Relaxed crystal structures

Bi2ZrO5 (Pnma), relaxed in r2SCAN:
{"group": "Pnma", "cell": {"a": 9.943, "b": 6.845, "c": 6.28}, "sites": [["Bi", "8d", 0.1731, 0.0003, 0.0208], ["Zr", "4c", 0.4978, 0.25, 0.9387], ["O", "4c", 0.2069, 0.25, 0.6632], ["O", "4c", 0.314, 0.25, 0.1345], ["O", "4c", 0.4917, 0.25, 0.587], ["O", "8d", 0.0843, 0.0308, 0.3464]]}

Lu2ZrO5 (Pnma), relaxed in r2SCAN:
{"group": "Pbnm", "cell": {"a": 5.28, "b": 7.457, "c": 10.671}, "sites": [["Zr", "4c", 0.2571, 0.1337, 0.25], ["Lu", "8d", 0.778, 0.3818, 0.0725], ["O", "4c", 0.0391, 0.3781, 0.25], ["O", "8d", 0.5193, 0.1593, 0.0901], ["O", "8d", 0.0272, 0.0672, 0.1108]]}
